Relaxed structures from a DFT study of randomly placed interstitial O atoms in Mo (Im-3m); 3.0 per 100 lattice sites

They can include metastable forms, forms that only their symmetry keeps from distorting, and reference structures, such as a clean host or a free molecule. Many lattices were held, and may come from another functional. Learned potentials proposed many of the starting structures, and made any amorphous part.

A periodic cell (200 Mo and 6 O atoms), relaxed in PBEsol with the lattice free:
206
Lattice="-3.1472 -6.2604 -12.555 3.1593 -12.5172 6.2728 -14.1651 -1.5527 4.7027" pbc="T T T"
Mo -4.719 -7.827 -10.982
Mo -6.29 -9.367 -9.421
Mo -3.169 -9.36 -9.409
Mo -6.276 -6.255 -9.435
Mo -3.151 -6.238 -9.407
Mo -1.546 -14.094 -7.874
Mo -7.832 -10.923 -7.879
Mo -4.714 -10.928 -7.862
Mo -14.133 -7.799 -7.851
Mo -10.99 -7.801 -7.863
Mo -7.842 -7.8 -7.856
Mo -4.702 -4.682 -7.854
Mo -1.598 -10.942 -7.834
Mo -17.262 -7.837 -7.847
Mo -4.717 -7.8 -7.842
Mo -1.581 -7.807 -7.83
O -11.021 -12.314 -6.463
O -1.532 -15.763 -6.398
Mo -3.472 -15.575 -6.38
Mo -6.392 -15.629 -6.28
Mo -9.085 -12.525 -6.263
Mo -6.194 -12.491 -6.297
Mo -3.117 -12.492 -6.292
Mo -12.973 -12.379 -6.261
Mo -15.755 -9.36 -6.285
Mo -6.256 -9.365 -6.281
Mo -3.126 -9.379 -6.272
Mo -12.61 -9.317 -6.298
Mo -9.383 -9.342 -6.307
Mo -6.279 -6.259 -6.261
Mo -3.139 -6.265 -6.288
Mo -12.546 -6.237 -6.285
Mo -9.406 -6.241 -6.294
Mo -11.003 -10.911 -4.872
Mo -1.518 -17.244 -4.76
Mo -7.892 -17.211 -4.7
Mo -4.734 -17.24 -4.743
Mo -7.807 -14.082 -4.695
Mo -14.243 -14.036 -4.67
Mo -10.989 -14.044 -4.669
Mo -4.749 -14.037 -4.738
Mo -1.529 -14.03 -4.719
Mo -14.236 -10.885 -4.704
Mo -7.804 -10.918 -4.719
Mo -4.686 -10.936 -4.711
Mo -1.549 -10.943 -4.712
Mo -14.165 -7.794 -4.707
Mo -10.996 -7.81 -4.736
Mo -7.838 -7.803 -4.71
Mo -4.703 -7.824 -4.701
Mo -1.565 -7.84 -4.698
Mo -7.883 -4.704 -4.652
Mo -4.707 -4.712 -4.661
Mo -1.574 -4.726 -4.706
Mo -3.135 -15.656 -3.528
Mo -12.523 -15.574 -3.161
Mo -9.412 -15.629 -3.15
Mo -6.275 -15.649 -3.162
Mo 0.063 -15.639 -3.168
Mo -12.616 -12.486 -3.183
Mo -9.374 -12.508 -3.176
Mo -3.109 -12.513 -3.162
Mo -9.413 -9.36 -3.201
Mo -12.594 -9.347 -3.194
Mo -9.405 -18.759 -3.147
Mo -6.264 -18.761 -3.136
Mo -6.247 -12.509 -3.126
Mo 0.009 -12.529 -3.15
Mo -6.27 -9.377 -3.136
Mo -3.132 -9.401 -3.131
Mo -0.007 -9.408 -3.105
Mo -12.581 -6.262 -3.147
Mo -9.435 -6.268 -3.14
Mo -6.285 -6.262 -3.119
Mo -3.139 -6.278 -3.132
Mo -15.74 -6.247 -3.143
Mo -3.148 -3.153 -3.12
Mo -6.301 -3.127 -3.004
Mo -10.998 -10.937 -1.97
Mo -13.759 -17.178 -1.581
Mo -10.863 -17.184 -1.576
Mo -7.796 -17.188 -1.571
Mo -4.697 -17.213 -1.579
O -3.047 -15.615 -1.582
Mo -10.966 -14.056 -1.584
Mo -7.833 -14.066 -1.558
Mo -4.703 -14.067 -1.564
Mo -1.537 -14.088 -1.558
Mo -14.114 -14.046 -1.561
Mo -4.713 -10.953 -1.562
Mo -1.577 -10.971 -1.561
Mo -14.169 -10.938 -1.589
Mo -7.847 -10.945 -1.595
Mo -14.162 -7.831 -1.567
Mo -11.009 -7.825 -1.598
Mo -7.872 -7.832 -1.562
Mo -4.73 -7.834 -1.567
Mo -1.591 -7.84 -1.564
Mo -14.175 -4.725 -1.576
Mo -11.017 -4.731 -1.574
Mo -1.597 -4.713 -1.564
Mo -1.565 -1.591 -1.562
Mo -7.874 -4.706 -1.549
Mo -4.728 -4.705 -1.548
Mo -12.511 -18.771 0.004
Mo 0.024 -15.67 0.018
Mo -12.499 -15.605 0.004
Mo -9.392 -15.626 -0.005
Mo -6.271 -15.641 0.014
Mo -0.011 -12.551 -0.006
Mo -12.577 -12.505 0.004
Mo -9.41 -12.511 -0.006
Mo -6.283 -12.516 -0.017
Mo -3.149 -12.508 0.019
O -10.985 -10.959 -0.004
Mo -12.601 -9.395 -0.007
Mo -9.433 -9.377 -0.014
Mo -6.306 -9.398 -0.003
Mo -3.159 -9.403 0.003
Mo -0.01 -9.407 0.023
Mo -12.594 -6.315 -0.008
Mo -9.456 -6.277 0
Mo -6.31 -6.259 0.002
Mo -3.164 -6.267 -0.004
Mo -0.044 -6.257 0
Mo -12.59 -3.273 -0.002
Mo -9.444 -3.157 0.012
Mo -6.301 -3.122 0.033
Mo -3.153 -3.138 0.004
Mo -0.029 -3.128 -0.001
Mo -3.145 -15.651 0.374
Mo -7.897 -7.815 1.54
Mo -4.733 -7.829 1.549
Mo -10.975 -17.199 1.566
Mo -7.84 -17.207 1.563
Mo -11.005 -14.084 1.591
Mo -7.866 -14.083 1.553
Mo -4.726 -14.065 1.621
Mo -1.564 -14.075 1.612
Mo 1.587 -14.133 1.563
Mo -4.759 -10.955 1.561
Mo -1.566 -10.961 1.559
Mo 1.577 -10.99 1.582
Mo -7.9 -10.948 1.594
Mo -14.176 -7.841 1.553
Mo -11.04 -7.824 1.573
Mo -1.604 -7.829 1.557
Mo -14.176 -4.733 1.566
Mo -11.023 -4.721 1.558
Mo -7.866 -4.695 1.561
Mo -4.729 -4.689 1.566
Mo -1.62 -4.693 1.561
Mo -7.849 -1.557 1.565
Mo -4.726 -1.558 1.56
Mo -11.058 -10.966 1.96
Mo -12.585 -15.659 3.131
Mo -9.431 -15.679 3.135
Mo 0.069 -12.564 3.118
Mo -6.36 -12.53 3.115
Mo -3.153 -12.539 3.123
Mo -6.371 -9.362 3.115
Mo -3.179 -9.383 3.109
Mo 0.013 -9.38 3.085
Mo -12.642 -6.254 3.121
Mo -9.492 -6.231 3.108
Mo -6.273 -6.236 3.102
Mo -3.152 -6.247 3.118
Mo -0.014 -6.241 3.137
Mo -12.594 -3.137 3.125
Mo -9.435 -3.114 3.131
Mo -6.287 -3.098 3.129
Mo -6.285 -15.664 3.152
Mo -9.451 -12.567 3.165
Mo -12.611 -12.539 3.193
Mo -12.633 -9.38 3.183
Mo -9.453 -9.327 3.162
Mo -1.242 -11.019 4.633
Mo -7.874 -4.621 4.624
Mo -11.036 -14.142 4.713
Mo -7.862 -14.148 4.691
Mo -4.739 -14.084 4.722
Mo -1.55 -14.096 4.715
Mo -5.133 -10.958 4.706
Mo 1.706 -10.983 4.664
Mo -8.004 -10.941 4.725
O -3.185 -10.861 4.747
Mo -11.101 -7.772 4.69
Mo -4.725 -7.813 4.665
Mo -1.597 -7.776 4.653
Mo -7.878 -7.747 4.653
Mo -11.073 -4.639 4.68
Mo -11.046 -10.942 4.853
Mo -9.419 -12.901 6.284
Mo -6.334 -12.563 6.295
Mo 0.03 -12.564 6.277
Mo -3.168 -12.522 6.288
O -9.448 -10.932 6.285
Mo -12.626 -9.339 6.284
Mo -6.33 -9.332 6.287
Mo -9.457 -8.97 6.278
Mo -12.731 -6.217 6.27
Mo -11.005 -10.936 7.847
Mo -11.002 -14.156 7.856
Mo -7.832 -14.143 7.86
Mo -7.84 -10.946 7.85
Mo -9.361 -12.538 9.408

A periodic cell (200 Mo and 6 O atoms), relaxed in PBEsol with the lattice free:
206
Lattice="-0.0159 -6.2414 -12.596 -12.586 -6.2384 3.1316 -6.3031 12.4771 -6.3031" pbc="T T T"
Mo -7.895 4.678 -17.337
Mo -12.614 3.111 -15.77
Mo -9.475 3.116 -15.762
Mo -6.314 6.25 -15.79
Mo -9.453 0.023 -15.695
Mo -6.313 3.141 -15.732
Mo -6.274 0.021 -15.559
Mo -11.038 -1.562 -14.178
Mo -17.346 -1.544 -14.198
Mo -14.232 -1.542 -14.186
Mo -11.046 1.549 -14.192
Mo -17.319 1.566 -14.197
Mo -14.181 1.562 -14.198
Mo -7.888 1.565 -14.151
Mo -11.041 4.67 -14.207
Mo -7.898 4.683 -14.236
Mo -4.683 -1.549 -14.093
Mo -4.714 1.574 -14.134
Mo -7.83 -1.553 -14.022
Mo -9.468 6.241 -12.658
Mo -6.316 6.245 -12.729
Mo -6.259 -6.255 -12.564
Mo -15.732 -6.235 -12.581
Mo -3.119 -6.245 -12.589
Mo -15.748 -3.105 -12.583
Mo -12.631 -3.118 -12.613
Mo -9.441 -3.141 -12.561
Mo -3.113 -3.106 -12.566
Mo -15.755 0.011 -12.631
Mo -12.607 -0.017 -12.63
Mo -9.478 -0.024 -12.592
Mo -15.742 3.118 -12.623
Mo -12.615 3.105 -12.63
Mo -9.485 3.101 -12.647
Mo -6.31 3.116 -12.631
Mo -6.277 -3.135 -12.541
Mo -6.289 -0.003 -12.53
Mo -3.144 0.008 -12.539
Mo -7.913 4.665 -11.197
Mo -14.182 -1.566 -11.052
Mo -17.325 -1.549 -11.065
Mo -11.055 1.538 -11.057
Mo -7.894 1.535 -11.057
Mo -17.32 1.567 -11.076
Mo -14.187 1.556 -11.059
Mo -11.052 4.67 -11.089
Mo -4.746 4.673 -11.091
Mo -7.893 7.811 -11.093
Mo -14.145 -7.815 -11.02
Mo -10.987 -7.798 -11.028
Mo -7.864 -7.794 -11.025
Mo -4.728 -7.809 -11.023
O -12.502 -6.291 -11.032
Mo -14.182 -4.66 -11.011
Mo -11.003 -4.675 -11.02
Mo -7.869 -4.698 -10.995
Mo -4.712 -4.687 -11
Mo -1.571 -4.676 -11.021
Mo -11.049 -1.583 -11.034
Mo -7.882 -1.571 -10.975
Mo -4.716 -1.565 -10.977
Mo -1.585 -1.57 -10.959
Mo -4.729 1.55 -11.014
Mo -14.168 4.678 -11.049
Mo -6.319 6.258 -9.793
Mo -9.439 -9.353 -9.47
Mo -6.298 -6.246 -9.453
Mo -3.158 -6.239 -9.468
Mo -15.736 -3.128 -9.472
Mo -9.458 -3.135 -9.452
Mo -15.754 -0.004 -9.499
Mo -12.618 -0.011 -9.488
Mo -9.476 -0.029 -9.465
Mo -15.745 3.124 -9.491
Mo -12.622 3.113 -9.492
Mo -9.527 3.061 -9.547
Mo -6.344 3.077 -9.54
Mo -3.222 3.127 -9.456
Mo -12.598 6.243 -9.474
Mo -9.504 6.243 -9.549
Mo -6.303 9.359 -9.47
Mo -12.572 -9.358 -9.432
Mo -9.429 -6.243 -9.429
Mo -12.604 -3.115 -9.436
Mo -6.301 -3.127 -9.428
Mo -3.154 -3.12 -9.435
Mo -6.315 -0.018 -9.435
Mo -3.149 0.004 -9.407
Mo -12.601 -6.215 -9.078
Mo -7.988 4.592 -8.287
Mo -17.319 1.578 -7.965
Mo -7.866 -7.799 -7.882
Mo -7.864 -4.682 -7.873
Mo -4.722 -4.679 -7.887
Mo -1.581 -4.67 -7.9
Mo -14.197 -1.566 -7.908
Mo -11.039 -1.56 -7.896
Mo -7.876 -1.563 -7.87
Mo -4.725 -1.562 -7.859
Mo -11.068 1.549 -7.912
Mo -7.923 1.519 -7.933
Mo -4.809 1.548 -7.891
Mo -14.195 1.559 -7.928
Mo -17.299 4.683 -7.899
Mo -14.171 4.679 -7.909
Mo -11.065 4.665 -7.945
Mo -4.829 4.703 -7.924
Mo -11.002 7.774 -7.883
Mo -7.885 7.793 -7.888
Mo -10.993 -7.811 -7.847
Mo -14.187 -4.656 -7.82
Mo -11.002 -4.666 -7.837
Mo -1.577 -1.552 -7.847
O -6.584 6.04 -7.827
Mo -15.775 -0.007 -6.355
Mo -12.64 -0.001 -6.35
Mo -12.648 3.124 -6.366
Mo -9.471 3.076 -6.367
Mo -3.586 3.183 -6.375
Mo -12.585 -9.348 -6.3
Mo -9.428 -6.237 -6.295
Mo -6.297 -6.239 -6.322
Mo -12.596 -3.113 -6.308
Mo -9.418 -3.108 -6.311
Mo -6.29 -3.122 -6.303
Mo -3.149 -3.111 -6.309
Mo -9.493 0.016 -6.335
Mo -6.298 -0.002 -6.321
Mo -3.16 -0.002 -6.289
Mo -15.785 3.115 -6.342
O -8.057 4.586 -6.323
Mo -15.725 6.25 -6.322
Mo -12.589 6.239 -6.324
Mo -9.506 6.218 -6.281
Mo -9.439 9.332 -6.314
Mo -6.336 9.37 -6.296
Mo -12.6 -6.226 -6.171
Mo -6.481 3.097 -6.247
Mo -6.217 6.366 -5.893
Mo -4.721 -4.676 -4.754
Mo -14.228 -1.551 -4.786
Mo -7.854 -1.58 -4.767
Mo -11.023 -1.538 -4.779
Mo -17.324 1.597 -4.768
Mo -14.248 1.55 -4.793
Mo -11.08 1.617 -4.8
Mo -17.326 4.692 -4.759
Mo -14.209 4.705 -4.779
Mo -11 -7.798 -4.729
Mo -14.19 -4.683 -4.719
Mo -10.964 -4.684 -4.736
Mo -7.841 -4.678 -4.738
Mo -4.678 -1.569 -4.732
Mo -1.549 -1.561 -4.729
Mo -7.841 1.523 -4.741
Mo -4.701 1.564 -4.716
Mo -11.061 4.722 -4.747
Mo -14.158 7.806 -4.747
Mo -11.019 7.793 -4.738
Mo -7.893 7.83 -4.664
Mo -4.731 7.841 -4.658
Mo -4.727 4.689 -4.624
Mo -7.792 4.717 -4.364
Mo -12.741 0.003 -3.3
O -11.018 3.24 -3.28
Mo -12.587 -9.346 -3.184
Mo -9.409 -6.233 -3.159
Mo -12.254 -3.118 -3.19
Mo -9.331 -3.136 -3.159
Mo -6.217 -3.132 -3.161
O -7.852 -0.19 -3.206
Mo -15.824 0.015 -3.179
Mo -9.785 0.052 -3.186
Mo -15.879 3.134 -3.202
Mo -12.976 3.104 -3.179
Mo -15.755 6.254 -3.178
Mo -12.63 6.252 -3.17
Mo -12.553 -6.243 -3.128
O -14.215 -3.196 -3.102
Mo -3.109 -3.131 -3.147
Mo -5.909 0.018 -3.098
Mo -3.005 0.005 -3.145
Mo -6.148 3.105 -3.055
Mo -3.098 3.131 -3.086
Mo -9.074 3.067 -3.046
Mo -14.126 -4.688 -1.565
Mo -10.955 -4.687 -1.575
Mo -7.832 -4.675 -1.595
Mo -14.205 -1.58 -1.62
Mo -10.994 -1.559 -1.61
Mo -7.83 -1.569 -1.559
Mo -1.547 -1.569 -1.572
Mo -14.258 1.57 -1.619
Mo -11.062 1.574 -1.574
Mo -1.524 1.572 -1.563
Mo -4.66 -1.589 -1.548
Mo -7.78 1.557 -1.48
Mo -4.625 1.565 -1.518
Mo -12.631 0.008 -0.382
Mo -12.55 -6.229 -0.012
Mo -12.537 -3.125 -0.019
Mo -9.398 -3.11 -0.004
Mo -6.28 -3.13 -0.011
Mo -9.431 0.009 -0.022
Mo -10.995 -4.664 1.561
Mo -12.573 -6.229 3.117

A periodic cell (200 Mo and 6 O atoms), relaxed in PBEsol with the lattice free:
206
Lattice="0.0017 12.5129 6.298 -0.0088 6.2503 -12.5834 -15.713 0.0027 -0.0097" pbc="T T T"
Mo -15.696 6.28 -12.557
Mo -9.435 6.252 -12.576
Mo -12.55 6.258 -12.542
Mo -4.817 7.825 -11.206
Mo -1.556 7.812 -11.062
Mo -14.142 7.833 -11.002
Mo -10.999 7.825 -11.005
Mo -7.883 7.818 -11.038
O -3.312 7.831 -9.855
Mo -6.319 6.206 -9.488
Mo -12.553 9.38 -9.452
Mo -9.411 9.386 -9.457
Mo -6.302 9.442 -9.494
Mo -0.039 9.41 -9.472
Mo -3.091 5.902 -9.446
Mo -9.435 6.249 -9.447
Mo -15.702 6.251 -9.442
Mo -12.577 6.261 -9.423
Mo -3.126 9.754 -9.431
Mo -15.696 12.535 -9.42
Mo -12.576 12.505 -9.442
Mo -6.313 12.539 -9.418
Mo -3.16 12.64 -9.058
Mo -4.669 7.805 -8.31
Mo -4.736 4.631 -7.879
Mo -1.566 4.623 -7.85
Mo -14.141 4.678 -7.857
Mo -10.995 4.677 -7.864
Mo -7.861 4.674 -7.86
Mo -14.153 7.797 -7.906
Mo -10.95 7.793 -7.891
Mo -7.852 7.809 -7.914
Mo -1.591 7.788 -7.868
Mo -14.152 10.961 -7.909
Mo -10.96 10.958 -7.896
Mo -7.855 10.962 -7.864
Mo -10.983 14.066 -7.857
Mo -4.758 11.002 -7.835
Mo -1.594 10.997 -7.815
Mo -14.128 14.065 -7.834
Mo -7.873 14.072 -7.844
Mo -4.76 14.112 -7.792
Mo -1.557 14.118 -7.796
O -4.866 7.87 -6.37
O -14.159 9.429 -6.397
Mo -12.572 3.131 -6.298
Mo -9.439 3.128 -6.296
Mo -12.552 6.246 -6.302
Mo -6.296 6.241 -6.323
Mo -3.139 6.181 -6.33
Mo -0.026 6.232 -6.311
Mo -9.402 6.252 -6.298
Mo -0.404 9.325 -6.295
Mo -12.2 9.358 -6.299
Mo -9.301 9.374 -6.303
Mo -6.306 9.391 -6.309
Mo -3.293 9.382 -6.289
Mo -12.533 12.511 -6.305
Mo -9.414 12.512 -6.286
Mo -6.307 12.512 -6.251
Mo -0.021 12.529 -6.264
Mo -12.557 15.619 -6.254
Mo -9.435 15.629 -6.268
Mo -6.319 15.638 -6.262
Mo -3.136 15.628 -6.251
Mo -15.702 15.653 -6.272
Mo -3.176 12.513 -6.149
Mo -14.147 10.945 -4.876
Mo -14.146 7.787 -4.75
Mo -1.57 4.643 -4.748
Mo -14.133 4.681 -4.743
Mo -10.989 4.686 -4.722
Mo -7.863 4.692 -4.74
Mo -4.732 4.666 -4.732
Mo -10.94 7.791 -4.716
Mo -7.852 7.81 -4.688
Mo -1.637 7.764 -4.699
Mo -7.854 10.95 -4.704
Mo -4.745 10.949 -4.658
Mo -1.628 10.941 -4.694
Mo -10.946 10.961 -4.725
Mo -14.134 14.064 -4.724
Mo -10.985 14.083 -4.707
Mo -7.869 14.07 -4.699
Mo -4.739 14.063 -4.677
Mo -1.58 14.063 -4.677
Mo -14.136 17.195 -4.67
Mo -10.994 17.2 -4.693
Mo -7.873 17.185 -4.701
Mo -4.733 17.171 -4.731
Mo -1.545 17.157 -4.723
Mo -4.718 7.79 -4.399
Mo -6.325 3.12 -3.162
Mo -3.159 3.107 -3.172
Mo -15.691 6.242 -3.194
Mo -3.126 6.196 -3.231
Mo -12.575 6.258 -3.17
Mo -12.524 9.359 -3.206
Mo -0.031 9.351 -3.19
Mo -12.557 12.52 -3.203
Mo -0.011 12.504 -3.166
Mo -15.668 3.125 -3.145
Mo -12.543 3.147 -3.14
Mo -9.437 3.131 -3.142
Mo -9.433 6.244 -3.141
Mo -6.314 6.228 -3.129
Mo -9.414 9.378 -3.141
Mo -6.314 9.391 -3.103
Mo -3.156 9.375 -3.108
Mo -9.429 12.515 -3.129
Mo -6.3 12.503 -3.109
Mo -3.153 12.479 -3.08
Mo -3.145 15.514 -3.123
Mo -15.703 15.619 -3.14
Mo -12.566 15.636 -3.131
Mo -9.435 15.636 -3.134
Mo -6.298 15.615 -3.13
Mo -14.122 10.931 -1.986
Mo -10.974 1.59 -1.555
Mo -7.884 1.577 -1.588
Mo -4.775 1.584 -1.605
Mo -1.571 1.587 -1.565
Mo -14.125 4.71 -1.585
Mo -10.995 4.711 -1.573
Mo -7.88 4.703 -1.59
Mo -4.74 4.68 -1.625
Mo -1.536 4.668 -1.64
Mo -14.131 7.817 -1.619
Mo -11.003 7.83 -1.566
Mo -1.546 7.827 -1.58
Mo -10.994 10.943 -1.593
Mo -1.579 10.944 -1.577
Mo -7.88 10.951 -1.558
Mo -4.73 14.049 -1.554
Mo -14.133 14.074 -1.594
Mo -11.004 14.065 -1.557
Mo -7.874 14.071 -1.566
Mo -14.066 1.605 -1.529
Mo -7.872 7.825 -1.546
Mo -4.736 7.825 -1.493
Mo -4.736 10.94 -1.534
Mo -1.563 14.041 -1.532
Mo -3.123 6.219 -0.345
Mo -3.117 3.152 -0.08
Mo -9.428 3.144 -0.002
Mo -0.007 3.146 0.01
Mo -12.566 3.153 0.019
Mo -6.304 3.163 -0.021
Mo -15.683 6.271 -0.04
Mo -12.575 6.27 -0.006
Mo -9.434 6.262 0.004
Mo -6.308 6.262 -0.012
Mo -12.561 9.367 -0.017
Mo -9.438 9.386 0.005
Mo -6.305 9.385 0.025
Mo -3.128 9.409 0.001
Mo -0.011 9.39 0.01
O -14.2 10.932 -0.021
Mo -15.685 12.501 -0.029
Mo -12.549 12.519 -0.006
Mo -9.443 12.503 0.009
Mo -6.322 12.502 0.016
Mo -3.172 12.488 0.017
Mo -15.7 15.611 0.009
Mo -6.299 15.635 -0.001
Mo -3.141 15.597 0.006
Mo -4.759 4.722 1.535
Mo -1.508 4.737 1.545
Mo -14.124 4.713 1.564
Mo -10.993 4.706 1.564
Mo -7.874 4.714 1.562
O -3.135 6.509 1.579
Mo -14.131 7.817 1.587
Mo -11.003 7.825 1.557
Mo -7.871 7.821 1.589
Mo -4.749 7.855 1.614
Mo -1.535 7.876 1.586
Mo -10.98 10.94 1.592
Mo -7.885 10.946 1.577
Mo -4.762 10.929 1.576
Mo -1.585 10.926 1.592
Mo -1.545 14.038 1.555
Mo -14.096 14.099 1.583
Mo -10.996 14.073 1.568
Mo -7.882 14.088 1.564
Mo -4.758 14.077 1.555
Mo -14.045 10.927 1.937
O -1.561 12.481 3.044
Mo -9.425 6.271 3.142
Mo -15.683 9.38 3.19
Mo -12.523 9.36 3.21
Mo -9.426 9.386 3.164
Mo -6.317 9.396 3.163
Mo -3.165 9.433 3.203
Mo -12.431 12.532 3.206
Mo -9.427 12.515 3.16
Mo -6.412 12.504 3.151
Mo -3.512 12.518 3.173
Mo -15.335 12.544 3.264
Mo -7.882 10.939 4.74
Mo -4.768 10.941 4.749
Mo -10.976 10.949 4.759
Mo -1.549 10.95 4.754
Mo -14.077 10.935 4.874
Mo -6.323 12.512 6.27
Mo -3.148 12.48 6.26
